Relaxed structures: Fe3Tc on amorphous ZrO2

The learned potential PET-MAD made the oxide and the electrode by melting and quenching. DFT then relaxed the atoms toward forces of 0.1 eV/Å.

A periodic stack of oxide and electrode (Fe74O84Tc24Zr42), relaxed in r2SCAN:
224
Lattice="10.5 0 0 0 10.5 0 0 0 24.8726" pbc="T T T"
Zr 2.046 2.644 0.036
Zr 2.041 8.08 0.024
Zr 9.689 0.228 0.17
Zr 7.457 2.991 0.478
Zr 9.751 5.639 0.521
O 0.481 9.213 0.494
O 3.105 4.302 0.564
O 3.285 9.465 0.795
O 0.98 6.556 0.916
O 5.846 9.896 0.854
O 3.521 1.566 0.953
O 0.663 3.949 1.02
O 0.803 1.366 1.114
O 3.546 6.795 1.115
O 6.313 7.321 1.198
O 5.861 4.515 1.413
O 8.443 9.418 1.433
O 8.585 4.33 1.63
O 8.691 1.511 1.669
O 6.174 1.995 1.722
Zr 4.686 8.364 1.943
Zr 2.143 5.279 2.089
O 9.108 6.791 2.068
Zr 2.415 0.508 2.349
Zr 7.064 0.234 2.374
Zr 7.211 5.937 2.492
Zr 10.23 2.728 2.58
Zr 5.296 3.129 3.201
O 3.701 4.481 3.155
Zr 9.401 8.511 3.16
O 3.245 9.383 3.286
O 0.527 4.547 3.371
O 5.306 6.809 3.414
O 5.767 9.391 3.4
O 3.851 1.498 3.512
O 1.298 1.844 3.464
O 0.647 9.773 3.566
O 2.365 6.707 3.726
O 6.907 4.366 3.814
O 8.221 9.914 3.974
O 6.332 1.357 4.11
O 7.867 7.215 4.055
O 9.361 1.908 4.36
O 0.07 7.558 4.651
Zr 1.964 8.494 4.731
Zr 4.525 0.052 4.807
Zr 4.048 5.831 4.761
Zr 6.316 8.041 4.977
Zr 0.413 5.626 5.058
Zr 0.496 0.916 5.216
O 4.865 3.949 5.279
O 4.171 8.327 5.398
Zr 7.839 0.915 5.502
O 2.405 10.418 5.529
O 2.353 4.914 5.575
O 9.132 4.996 5.724
O 1.238 2.606 5.921
Zr 7.133 4.587 5.928
O 5.809 6.232 5.868
O 6.317 9.901 5.944
O 4.465 1.454 6.246
Zr 3.211 3.056 6.198
O 7.185 2.644 6.263
O 9.573 10.231 6.268
Fe 8.036 9.134 7.19
Fe 1.813 5.351 7.36
Fe 2.776 9.831 7.393
Fe 5.182 9.183 7.473
Fe 0.544 2.986 7.645
Fe 9.673 5.132 7.625
Fe 5.755 6.59 7.753
Fe 0.253 9.421 7.845
Fe 9.324 0.972 7.935
Fe 2.075 7.607 7.853
Fe 4.583 1.529 8.108
Tc 7.235 2.471 8.291
Fe 8.121 7 8.305
Fe 7.494 4.805 8.637
Fe 6.66 0.182 8.671
Tc 1.916 1.202 8.702
Fe 2.769 3.647 8.722
Fe 5.204 3.971 8.66
Fe 3.644 5.816 8.967
Fe 10.373 7.264 9.042
Tc 9.337 3.031 9.409
Fe 6.585 8.421 9.354
Fe 8.69 9.421 9.4
Fe 0.803 5.039 9.463
Tc 4.201 8.139 9.478
Fe 1.854 9.389 9.705
Fe 3.986 0.014 9.804
Fe 10.458 0.682 9.95
Fe 6.158 6.061 10.05
Fe 3.51 2.258 10.297
Fe 9.114 5.297 10.341
Fe 5.777 1.891 10.364
Fe 2.038 7.166 10.414
Fe 8.105 1.173 10.493
Fe 1.042 2.753 10.587
Fe 10.361 8.899 10.858
Fe 4.8 4.14 10.974
Fe 2.522 4.824 11.011
Fe 8.287 7.344 11.005
Fe 5.937 10.156 10.98
Tc 7.275 3.619 11.057
Fe 4.199 6.47 11.391
Fe 1.899 0.565 11.529
Fe 0.164 6.669 11.63
Fe 6.025 7.935 11.682
Tc 3.671 8.978 11.908
Fe 7.868 9.431 11.917
Fe 9.273 2.902 12.157
Tc 9.834 0.42 12.276
Tc 4.373 0.973 12.411
Fe 2.891 2.894 12.372
Tc 0.608 4.468 12.41
Fe 6.356 5.579 12.43
Tc 7.147 1.268 12.734
Tc 1.414 8.845 12.704
Tc 8.764 5.515 12.943
Fe 2.369 6.566 12.984
Fe 5.568 3.056 13.234
Fe 0.927 2.103 13.322
Tc 4.03 4.828 13.348
Tc 9.518 8.275 13.302
Fe 4.767 7.162 13.598
Fe 5.668 9.519 13.582
Tc 7.294 7.538 14.024
Tc 2.76 0.261 14.309
Fe 7.652 3.635 14.26
Tc 0.321 6.339 14.321
Fe 8.214 10.16 14.294
Fe 9.274 1.779 14.383
Fe 1.822 4.247 14.519
Fe 0.3 10.317 14.502
Fe 3.375 2.59 14.593
Fe 10.018 3.916 14.636
Fe 3.057 8.393 14.6
Fe 5.268 1.043 14.87
Fe 6.127 5.415 14.9
Fe 3.272 5.958 15.365
Fe 0.953 8.301 15.578
Fe 8.616 5.622 15.675
Fe 7.46 1.788 15.817
Tc 1.05 1.97 15.809
Fe 5.194 3.387 15.861
Tc 5.168 7.697 15.872
Tc 9.044 8.33 15.944
Tc 6.735 9.638 16.027
Fe 4.139 9.866 16.431
Tc 9.489 0.243 16.476
Tc 0.513 5.579 16.575
Fe 3.457 1.657 16.718
Fe 9.509 3.092 16.821
Fe 2.546 4.004 16.833
Fe 1.565 10.229 16.791
Fe 7.219 4.086 16.926
Tc 7.046 6.972 16.917
Fe 2.719 7.542 16.93
Fe 4.808 5.456 17.171
Fe 5.839 1.278 17.331
O 2.718 0.454 18.221
O 10.185 6.496 18.287
Fe 4.585 3.172 18.356
O 1.629 4.285 18.748
O 2.058 7.484 18.703
Zr 7.123 9.286 18.68
O 7.032 0.93 18.828
Zr 1.585 2.123 18.838
O 10.009 2.644 18.833
O 8.073 4.155 18.85
O 5.054 9.806 18.766
O 6.774 7.287 18.952
O 4.775 5.082 19.141
Zr 3.196 9.119 19.247
Zr 10.039 4.817 19.415
Zr 2.901 5.774 19.511
Zr 6.744 5.464 19.667
Zr 0.076 7.998 19.686
O 8.844 9.012 19.704
Zr 8.168 2.234 19.793
O 3.549 2.354 19.849
O 1.266 9.629 19.87
Zr 5.219 0.846 20.205
O 6.179 2.823 20.288
O 3.893 7.442 20.51
O 8.7 6.004 20.621
O 0.967 6.357 20.627
O 6.694 10.127 20.897
O 3.581 10.078 21.031
O 9.206 1.014 21.078
O 1.394 1.667 21.055
O 0.138 3.993 21.141
O 2.891 4.668 21.25
O 6.304 5.276 21.616
O 8.218 3.248 21.73
Zr 8.479 9.617 21.732
Zr 3.074 2.711 21.834
O 10.394 8.748 21.774
Zr 1.428 10.226 21.873
O 4.867 1.638 22.103
Zr 10.031 2.455 22.387
Zr 6.211 3.267 22.371
Zr 1.297 5.399 22.355
O 7.492 7.9 22.356
Zr 4.13 8.049 22.395
Zr 8.035 5.958 22.587
O 1.451 3.433 23.141
O 2.475 9.025 23.113
O 0.197 0.616 23.246
O 4.419 3.907 23.264
O 9.991 5.413 23.334
O 2.666 6.603 23.344
O 5.285 9.497 23.291
O 2.826 1.289 23.424
O 5.346 6.983 23.666
O 8.217 10.006 23.756
O 7.039 4.502 23.933
O 6.362 1.875 24.003
Zr 4.704 0.678 24.198
O 9.165 2.438 24.236
Zr 6.969 8.444 24.406
O 8.299 6.838 24.485
Zr 4.774 5.317 24.711

A periodic stack of oxide and electrode (Fe74O84Tc24Zr42), relaxed in r2SCAN:
224
Lattice="10.5 0 0 0 10.5 0 0 0 25.0035" pbc="T T T"
Zr 7.705 1.547 0.227
Zr 6.22 8.22 0.184
Zr 3.827 10.386 0.325
Zr 3.713 3.157 0.461
O 7.615 3.542 0.661
O 6.586 10.339 0.809
O 1.821 2.532 0.986
O 9.809 2.122 1.117
O 10.363 4.712 1.077
Zr 9.819 6.659 1.134
O 4.371 8.599 1.096
O 5.67 6.431 1.156
O 7.98 8.15 1.354
O 2.017 10.355 1.384
O 4.398 1.48 1.55
O 1.591 7.355 1.559
O 3.602 4.723 1.745
O 10.224 9.99 1.861
Zr 3.62 6.882 2.057
O 8.282 5.622 2.199
Zr 8.802 3.578 2.297
Zr 8.151 9.884 2.3
Zr 0.937 1.535 2.439
O 7.614 1.58 2.385
Zr 1.127 8.757 2.94
O 9.948 7.397 3.121
Zr 5.516 1.198 3.271
O 3.145 8.492 3.378
O 6.455 9.883 3.396
O 2.48 2.658 3.488
O 10.345 2.929 3.529
O 5.571 3.222 3.563
O 4.815 6.098 3.695
Zr 3.554 4.32 3.831
O 2.265 5.882 3.768
O 1.338 0.188 4.033
Zr 8.539 6.277 4.106
O 8.228 4.17 4.238
O 9.017 10.192 4.255
O 3.922 0.648 4.534
O 7.293 7.67 4.658
O 1.074 8.41 5.064
Zr 3.221 9.339 5.237
O 6.387 1.222 5.279
Zr 7.265 9.803 5.321
Zr 2.48 1.925 5.428
Zr 6.495 3.289 5.445
Zr 5.46 6.906 5.36
O 5.268 8.988 5.449
Zr 9.986 3.558 5.456
O 9.936 5.734 5.543
Zr 1.48 6.36 5.61
O 4.221 3.356 5.689
O 1.696 4.157 5.679
O 3.421 7.204 5.789
Zr 0.012 10.232 5.79
O 0.402 1.785 5.864
O 6.576 5.317 5.91
O 8.342 2.701 6.184
O 2.07 0.059 6.517
O 8.972 8.967 6.522
Fe 5.635 8.989 7.288
Fe 7.751 7.778 7.54
Fe 6.048 0.997 7.638
Fe 4.213 2.863 7.555
Fe 1.865 4.333 7.698
Fe 3.434 7.546 7.656
Fe 6.695 5.513 7.832
Fe 9.846 5.657 7.824
Fe 8.278 2.134 7.933
Fe 8.224 10.224 7.91
Tc 2.047 1.437 8.222
Fe 10.105 8.372 8.171
Fe 1.758 9.337 8.176
Fe 1.447 6.616 8.42
Fe 0.02 2.95 8.501
Fe 4.188 10.079 8.577
Fe 6.174 3.36 8.851
Fe 4.092 5.044 8.935
Fe 10.089 0.528 9.056
Fe 8.348 4.287 9.233
Tc 5.266 7.309 9.169
Fe 6.714 9.158 9.301
Tc 8.339 6.741 9.641
Fe 4.667 1.802 9.744
Fe 2.56 3.314 9.739
Fe 2.887 8.215 9.959
Tc 7.22 0.969 10.063
Fe 0.147 4.665 10.146
Fe 2.797 0.456 10.228
Fe 8.86 9.153 10.19
Fe 6.215 5.358 10.305
Fe 0.192 7.196 10.301
Fe 8.944 2.505 10.498
Fe 2.353 5.766 10.575
Fe 4.933 9.546 10.747
Tc 0.811 1.898 10.762
Tc 0.819 9.545 10.805
Fe 6.769 7.577 11.296
Fe 6.859 3.349 11.41
Tc 4.325 4.08 11.475
Tc 4.299 7.209 11.687
Fe 8.417 5.372 11.78
Tc 9.679 0.442 11.977
Fe 5.408 0.992 11.961
Fe 3.274 2.002 12.031
Fe 7.286 9.743 11.96
Fe 1.724 3.789 12.08
Fe 0.352 5.742 12.283
Fe 1.741 7.646 12.26
Fe 9.476 7.909 12.342
Tc 2.954 9.806 12.347
Tc 9.736 3.264 12.712
Fe 7.759 1.627 12.796
Tc 5.888 5.449 12.843
Fe 5.237 9.082 13.146
Tc 3.04 5.627 13.168
Fe 1.285 1.608 13.341
Fe 5.538 2.755 13.512
Fe 7.373 7.482 13.488
Fe 0.65 9.51 13.467
Fe 8.568 9.679 14.003
Fe 3.924 0.779 14.056
Fe 7.42 4.039 14.051
Tc 9.171 5.671 14.213
Fe 6.267 0.401 14.276
Fe 1.004 4.42 14.257
Fe 4.86 7.091 14.332
Tc 3.072 3.142 14.408
Fe 0.795 7.007 14.433
Fe 2.841 8.391 14.576
Fe 9.979 0.989 14.754
Fe 4.918 4.685 15.103
Fe 7.742 1.896 15.214
Fe 2.028 0.2 15.252
Fe 6.448 8.761 15.257
Fe 9.474 3.508 15.412
Fe 6.777 6.175 15.536
Fe 8.83 7.651 15.546
Fe 2.882 5.834 15.601
Fe 0.345 9.026 15.707
Fe 5.013 2.267 15.837
Tc 1.093 2.514 15.958
Fe 4.617 10.169 16.04
Fe 0.409 5.293 16.256
Tc 8.44 10.064 16.412
Tc 6.875 3.793 16.71
Tc 4.575 7.454 16.712
Fe 1.584 7.233 16.895
Fe 2.949 3.931 16.972
Tc 8.594 5.441 16.972
Tc 6.491 0.781 17.083
Fe 0.39 0.424 17.152
Fe 3.158 1.467 17.178
Fe 9.092 2.122 17.21
Tc 2.853 9.238 17.187
Tc 6.918 7.988 17.421
Tc 5.124 5.277 17.662
Fe 9.819 7.933 17.718
O 1.885 3.681 18.643
O 9.397 6.068 18.713
O 1.468 7.208 18.815
O 0.44 0.168 19.032
O 6.503 0.887 19.096
O 3.325 1.655 19.144
Zr 0.732 5.338 19.066
Zr 8.454 10.299 19.144
O 9.04 1.884 19.156
O 2.92 9.327 19.158
O 6.987 8.716 19.276
Zr 7.324 3.087 19.43
Zr 0.682 2.187 19.581
Zr 4.488 0.142 19.702
O 4.811 5.662 19.658
Zr 3.365 7.289 19.79
O 9.596 8.597 19.786
Zr 3.664 3.773 19.941
Zr 8.096 7.081 19.907
O 5.546 3.051 20.342
O 10.193 3.919 20.299
O 7.455 5.075 20.376
O 2.305 5.41 20.465
Zr 0.834 9.513 20.692
O 4.695 8.852 20.916
O 2.204 2.824 21.158
O 0.269 1.117 21.317
O 1.87 7.898 21.284
O 8.008 10.341 21.272
O 7.912 2.571 21.414
O 5.201 0.83 21.525
O 2.63 10.355 21.491
O 9.395 6.442 21.573
O 7.019 7.546 21.596
Zr 5.814 5.829 21.761
O 3.977 6.694 21.769
Zr 9.052 4.384 21.985
O 4.304 4.221 22.062
Zr 6.292 9.602 22.108
Zr 5.871 2.642 22.414
O 10.248 9.421 22.531
Zr 9.141 0.971 22.551
Zr 2.336 1.45 22.607
Zr 2.421 5.287 22.601
Zr 3.262 8.402 22.721
O 7.03 4.507 22.825
O 0.373 4.76 23.008
Zr 9.02 7.731 23.083
O 6.93 1.189 23.397
O 9.199 2.863 23.532
O 7.48 8.857 23.643
O 5.798 6.641 23.688
O 4.919 9.334 23.693
O 0.755 1.337 23.835
O 2.578 6.813 23.818
O 3.878 1.489 23.94
O 2.429 3.69 23.921
O 2.333 9.73 24
O 5.381 3.591 24.439
O 8.495 6.21 24.438
O 9.072 0.231 24.526
Zr 0.413 3.362 24.633
O 10.305 8.026 24.678
Zr 0.471 9.943 24.845
Zr 6.661 5.179 24.898

A periodic stack of oxide and electrode (Fe74O84Tc24Zr42), relaxed in r2SCAN:
224
Lattice="10.5 0 0 0 10.5 0 0 0 25.0243" pbc="T T T"
Zr 7.916 9.286 0.113
O 3.638 3.267 0.156
Zr 5.922 6.524 0.212
Zr 7.674 2.517 0.255
Zr 1.884 5.639 0.359
Zr 2.872 9.268 0.353
O 0.151 1.158 0.522
O 5.684 1.786 0.781
Zr 1.761 2.416 0.804
O 6.468 4.531 1.032
O 8.049 0.646 1.073
O 4.053 5.845 1.082
O 7.732 6.904 1.151
O 2.079 7.538 1.274
O 3.075 0.837 1.418
O 6.223 9.12 1.381
O 10.478 6.028 1.521
Zr 4.827 3.741 1.762
O 2.029 4.147 1.886
Zr 8.706 5.06 2.009
O 9.089 9.069 1.95
O 8.584 2.882 2.054
Zr 5.364 0.239 2.349
Zr 9.645 0.746 2.327
O 3.746 9.125 2.37
Zr 3.683 7.08 2.733
Zr 0.278 7.666 2.742
O 0.877 1.93 2.78
O 5.739 6.9 2.805
O 0.822 9.768 2.799
Zr 7.381 8.128 2.944
O 5.454 2.249 3.07
Zr 2.376 0.49 3.397
O 9.99 4.342 3.51
O 1.9 6.285 3.482
O 9.019 6.938 3.468
O 4.494 4.63 3.591
O 6.857 10.062 3.613
Zr 1.397 3.884 3.867
O 7.36 4.768 3.861
O 2.886 2.464 4.009
O 4.278 0.283 4.243
O 9.08 1.254 4.326
Zr 5.864 5.918 4.739
O 4.045 7.113 4.782
Zr 4.701 2.8 4.863
Zr 8.628 3.47 4.853
O 0.435 7.722 4.916
O 7.154 7.532 5.007
O 1.823 0.179 5.346
O 6.817 2.276 5.341
Zr 7.344 0.333 5.441
O 0.195 2.807 5.51
Zr 2.16 6.733 5.537
O 2.191 4.691 5.59
Zr 9.095 7.275 5.73
O 9.247 5.242 5.81
O 9.043 9.613 5.757
Zr 0.021 0.749 5.864
O 5.211 4.46 6.031
O 5.767 9.937 6.299
Zr 3.746 10.184 6.354
O 3.853 1.771 6.521
O 2.465 8.534 6.537
Fe 0.26 3.193 7.409
Fe 4.684 5.798 7.535
Fe 6.325 4.03 7.596
Tc 2.44 4.545 7.625
Fe 0.759 8.727 7.617
Tc 8.654 4.854 7.692
Fe 8.902 9.683 7.74
Fe 5.051 1.823 8.021
Fe 2.303 1.843 8.089
Fe 6.975 6.597 8.066
Tc 3.085 7.618 8.237
Tc 6.447 10.28 8.216
Fe 7.896 2.053 8.341
Fe 0.618 5.803 8.26
Fe 10.266 1.163 8.532
Fe 9.36 7.301 8.64
Fe 5.311 8.14 8.887
Fe 4.248 3.755 8.96
Fe 4.165 10.246 9.19
Fe 1.864 10.115 9.267
Tc 9.666 3.785 9.645
Fe 7.529 8.554 9.588
Fe 5.341 5.909 9.829
Fe 1.12 7.671 9.772
Fe 9.98 9.476 9.808
Tc 2.8 5.746 9.945
Fe 1.78 3.46 9.992
Fe 7.003 3.949 9.961
Fe 8.102 0.361 10.114
Fe 6.038 1.746 10.228
Fe 3.496 1.762 10.203
Fe 7.959 6.147 10.34
Fe 3.506 8.221 10.611
Tc 0.728 1.335 10.733
Tc 0.351 5.45 10.842
Fe 5.635 9.955 11.076
Fe 8.64 2.298 11.194
Fe 4.398 3.838 11.223
Fe 9.719 7.417 11.334
Fe 5.965 7.63 11.496
Fe 1.136 9.345 11.545
Fe 3.219 10.486 11.666
Tc 8.192 9.114 11.898
Fe 6.356 5.412 12.057
Fe 4.067 6.192 12.054
Fe 1.82 7.184 12.246
Fe 8.665 4.688 12.297
Tc 6.632 3.055 12.427
Fe 0.126 3.344 12.352
Fe 2.219 4.707 12.423
Fe 4.602 1.766 12.52
Fe 2.322 2.294 12.546
Tc 9.918 0.557 12.689
Tc 7.149 0.74 12.701
Fe 3.818 8.46 12.963
Fe 10.294 8.531 13.328
Fe 8.019 6.904 13.441
Fe 4.585 4.25 13.508
Fe 0.14 6.145 13.47
Fe 6.318 8.779 13.499
Fe 2.007 10.051 13.659
Fe 4.88 10.442 13.875
Fe 8.625 2.551 14.055
Tc 5.413 6.616 14.222
Fe 6.887 4.492 14.319
Tc 0.67 1.752 14.416
Fe 8.441 9.691 14.399
Fe 0.921 4.161 14.496
Tc 2.977 6.001 14.555
Tc 5.511 2.313 14.948
Fe 3.025 3.272 14.887
Fe 9.127 5.018 14.879
Fe 1.56 7.873 14.952
Tc 3.142 0.917 15.309
Fe 3.995 8.393 15.335
Tc 0.188 9.911 15.446
Fe 7.096 0.682 15.467
Tc 9.361 7.619 15.54
Fe 6.726 8.519 15.78
Fe 7.125 6.038 16.011
Fe 9.284 1.418 16.134
Fe 4.868 4.734 16.053
Fe 0.678 5.942 16.145
Tc 7.755 3.453 16.374
Tc 4.968 10.346 16.43
Fe 10.345 3.594 16.477
Tc 1.48 1.803 16.811
Fe 2.342 9.407 16.754
Fe 2.382 4.441 16.955
Fe 5.196 7.08 17.014
Fe 8.532 9.822 17.082
Fe 4.044 2.632 17.161
Fe 2.75 7.007 17.26
Tc 9.093 5.591 17.509
Fe 0.386 7.909 17.581
Tc 7.924 7.549 17.712
Fe 0.305 10.371 17.783
Fe 3.254 0.457 18.23
Zr 6.32 1.435 18.206
O 7.537 3.007 18.37
O 7.537 10.382 18.649
O 2.627 5.037 18.801
O 4.548 7.158 18.878
O 4.753 2.888 19.003
Zr 4.718 5.053 18.971
O 1.205 7.365 19.297
O 4.995 0.228 19.415
O 10.343 3.317 19.563
O 7.453 7.982 19.608
O 0.196 10.24 19.6
Zr 0.803 5.308 19.693
O 9.137 5.569 19.716
Zr 5.504 8.718 19.782
O 2.559 0.5 20.129
Zr 8.343 3.6 20.064
Zr 8.753 9.733 20.13
O 6.569 5.091 20.187
Zr 0.678 1.653 20.403
Zr 1.855 9.011 20.447
Zr 4.12 1.774 20.651
O 2.335 2.907 20.69
O 8.915 1.303 20.806
O 6.529 2.526 20.881
O 4.173 5.237 21.087
O 9.531 8.091 21.068
Zr 7.898 6.643 21.18
O 3.9 8.78 21.174
O 7.03 9.855 21.377
O 5.904 7.485 21.579
O 0.692 4.938 21.71
O 1.837 7.563 21.926
O 0.774 10.064 21.916
O 8.145 4.497 22.018
Zr 5.858 4.245 22.067
O 5.024 0.738 22.19
Zr 7.347 1.234 22.288
O 0.407 2.344 22.269
Zr 3.743 6.776 22.327
O 4.135 3.05 22.419
Zr 2.119 3.602 22.652
Zr 0.064 8.087 22.948
Zr 5.503 9.243 22.947
O 8.86 6.732 22.972
Zr 9.749 4.934 23.404
O 6.385 2.77 23.529
O 2.814 5.396 23.511
O 5.651 5.603 23.479
Zr 0.208 0.723 23.559
O 8.807 1.796 23.655
O 9.318 9.578 23.686
O 2.255 1.657 23.838
O 6.764 0.073 23.919
O 6.729 8.034 24.047
Zr 4.54 1.715 24.076
O 0.494 6.493 24.107
O 4.114 7.817 24.101
O 1.254 9.366 24.342
O 4.268 10.23 24.356
O 0.915 3.906 24.464
O 8.737 4.373 24.988

A periodic stack of oxide and electrode (Fe74O84Tc24Zr42), relaxed in r2SCAN:
224
Lattice="10.5 0 0 0 10.5 0 0 0 24.9702" pbc="T T T"
O 3.98 2.467 0.013
Zr 8.344 8.836 0.211
Zr 3.457 7.253 0.275
O 2.079 0.383 0.404
Zr 6.333 5.561 0.48
O 4.461 9.074 0.519
Zr 9.365 4.002 0.619
O 7.894 2.344 0.73
O 0.72 2.729 0.694
O 6.988 7.53 1.01
O 1.702 8.019 1.03
Zr 5.798 2.298 1.135
O 10.042 0.044 1.2
O 0.242 5.229 1.186
O 4.628 6.276 1.545
O 9.523 7.862 1.536
O 2.677 4.162 1.627
O 7.338 10.055 1.719
O 4.613 0.87 1.934
O 5.661 4.124 1.895
O 7.949 5.152 1.952
Zr 1.386 9.779 1.996
Zr 8.656 1.113 2.329
Zr 5.49 9.286 2.312
Zr 0.77 6.657 2.418
O 9.506 3.014 2.626
Zr 1.18 3.098 2.726
Zr 8.078 7.119 2.866
O 3.312 9.511 3.007
O 6.863 1.991 3.09
O 1.327 1.05 3.185
Zr 3.74 5.006 3.151
O 2.744 6.876 3.167
O 6.022 7.699 3.431
Zr 7.165 4.034 3.539
O 1.28 4.879 3.647
O 3.104 2.887 3.686
O 0.777 8.833 3.721
O 9.864 6.567 3.768
Zr 3.712 0.983 3.898
O 5.554 10.363 4.105
O 8.892 0.674 4.253
O 5.355 4.364 4.264
O 8.258 8.398 4.433
O 7.589 5.787 4.512
Zr 2.706 8.279 4.689
Zr 0.336 0.601 5.113
Zr 6.921 1.019 5.144
O 3.304 5.287 5.218
O 0.483 2.707 5.26
O 2.431 10.411 5.287
O 4.922 1.984 5.387
O 7.503 3.161 5.478
Zr 6.483 7.769 5.471
Zr 9.81 7.619 5.567
O 4.471 8.209 5.647
Zr 1.337 4.647 5.695
O 1.373 7.037 5.683
O 9.906 5.423 6.143
Zr 4.612 4.065 6.18
O 5.896 5.798 6.332
O 10.161 9.544 6.279
O 7.066 9.749 6.259
Zr 7.92 4.946 6.525
O 2.686 3.492 6.782
O 8.111 7.214 6.784
Fe 4.418 1.103 6.958
Tc 9.939 2.386 7.106
Fe 2.499 10.171 7.209
Fe 8.606 10.454 7.409
Fe 4.286 8.539 7.532
Tc 1.684 7.244 7.69
Fe 7.468 2.107 7.795
Fe 6.07 10.317 7.91
Fe 0.4 0.191 8.053
Fe 2.574 2.057 8.055
Fe 10.323 5.287 8.076
Fe 5.624 6.303 8.105
Fe 7.141 8.112 8.31
Tc 2.182 4.57 8.589
Fe 5.258 2.16 8.882
Fe 6.592 4.234 9.042
Fe 8.089 6.069 8.961
Tc 10.18 7.677 8.975
Fe 8.84 3.732 9.074
Fe 4.412 4.39 9.111
Fe 3.59 6.747 9.121
Fe 3.853 0.179 9.189
Fe 0.551 2.889 9.151
Fe 9.323 1.348 9.51
Tc 2.165 8.893 9.528
Fe 7.68 10.081 9.633
Tc 5.302 8.701 9.995
Fe 1.614 0.872 10.069
Fe 1.422 6.299 10.075
Fe 7.229 2.35 10.29
Tc 10.089 9.66 10.312
Fe 3.44 2.497 10.479
Fe 8.12 7.756 10.573
Tc 9.873 5.474 10.699
Tc 5.659 6.393 10.681
Tc 5.673 0.597 10.919
Fe 3.267 5.162 10.987
Fe 1.185 3.718 11.24
Fe 7.623 4.854 11.274
Fe 3.047 7.535 11.386
Fe 9.185 3.071 11.479
Fe 3.559 10.142 11.586
Fe 8.226 0.563 11.71
Tc 5.355 3.988 11.657
Fe 0.293 7.639 11.658
Fe 10.477 1.197 11.873
Fe 7.012 8.967 12.163
Fe 1.331 9.744 12.156
Fe 2.189 1.517 12.345
Fe 6.82 2.254 12.661
Fe 8.515 6.866 12.668
Fe 4.809 8.319 12.679
Fe 3.083 3.748 12.791
Fe 4.495 1.762 12.86
Fe 9.49 9.2 12.872
Tc 1.356 5.725 12.951
Fe 6.196 6.372 13.101
Fe 9.601 4.815 13.247
Fe 3.886 5.99 13.466
Fe 2.281 8.142 13.481
Fe 0.775 3.192 13.567
Fe 7.251 4.29 13.733
Fe 5.694 10.364 13.677
Tc 9.147 2.194 13.759
Fe 8.027 0.126 14.035
Fe 3.235 10.323 14.041
Fe 10.447 7.38 14.343
Tc 0.607 0.446 14.378
Fe 4.85 3.829 14.43
Fe 2.698 2.22 14.557
Tc 7.191 8.254 14.696
Fe 8.333 6.123 14.86
Fe 6.88 2.063 15.047
Fe 2.349 4.409 15.124
Tc 4.516 8.027 15.057
Fe 2.256 6.7 15.282
Fe 4.702 1.37 15.413
Fe 9.507 9.302 15.415
Fe 8.753 3.721 15.546
Fe 6.031 5.921 15.562
Tc 0.133 5.248 15.806
Tc 1.94 9.065 15.787
Fe 0.448 2.547 15.903
Fe 8.922 1.159 16.137
Tc 6.62 10.188 16.162
Tc 2.375 0.964 16.545
Fe 5.948 3.704 16.512
Fe 3.922 5.605 16.519
Fe 3.663 3.128 16.726
Fe 4.261 9.723 16.742
Tc 8.932 7.473 16.871
Fe 0.778 7.424 16.974
Fe 0.223 10.499 17.012
Fe 6.237 7.745 17.118
Tc 7.856 5.37 17.187
Tc 7.891 2.74 17.532
Fe 5.562 1.576 17.56
Tc 8.215 9.674 17.749
O 0.217 4.605 18.115
O 2.656 2.398 18.387
O 3.463 5.629 18.632
O 1.565 7.482 18.624
O 3.828 9.224 18.58
O 10.178 9.972 18.683
Zr 1.982 4.236 18.793
Zr 5.543 5.21 18.798
O 5.412 7.311 18.915
Zr 2.972 0.507 19.133
O 7.46 5.522 19.25
Zr 5.84 9.34 19.406
O 7.487 0.151 19.515
O 8.341 2.753 19.486
Zr 9.236 4.824 19.545
O 4.977 0.9 19.583
Zr 3.362 7.469 19.62
Zr 0.098 8.215 19.819
Zr 9.458 0.917 19.912
Zr 6.53 2.052 20.299
O 5.452 3.852 20.299
O 1.731 9.944 20.269
O 0.359 2.254 20.374
O 9.615 6.619 20.606
O 1.594 4.633 20.75
O 6.865 8.531 21.026
O 4.31 8.799 20.995
O 9.692 9.612 21.035
O 1.736 7.535 21.156
O 4.191 6.172 21.274
O 8.96 4.201 21.543
O 8.069 1.149 21.689
Zr 0.325 3.429 22.019
O 6.831 6.003 22.134
Zr 2.329 9.414 22.141
O 6.034 2.505 22.208
Zr 8.121 9.547 22.235
Zr 5.359 4.467 22.366
Zr 2.362 5.966 22.418
Zr 5.472 7.686 22.384
Zr 8.881 6.052 22.592
O 3.64 0.249 22.744
O 3.418 4.175 22.803
O 0.4 5.288 22.949
O 3.252 7.868 23.237
O 0.785 10.017 23.187
O 1.483 2.33 23.256
O 9.05 7.997 23.338
Zr 7.499 2.008 23.561
O 6.633 8.84 23.582
O 9.494 2.736 23.717
O 8.652 0.162 24.004
O 5.109 6.264 23.953
Zr 0.251 0.99 24.35
O 6.276 3.808 24.264
O 8.36 5.368 24.421
O 6.024 0.975 24.505
O 2.412 5.715 24.471
Zr 4.006 0.416 24.628
Zr 2.442 3.642 24.657
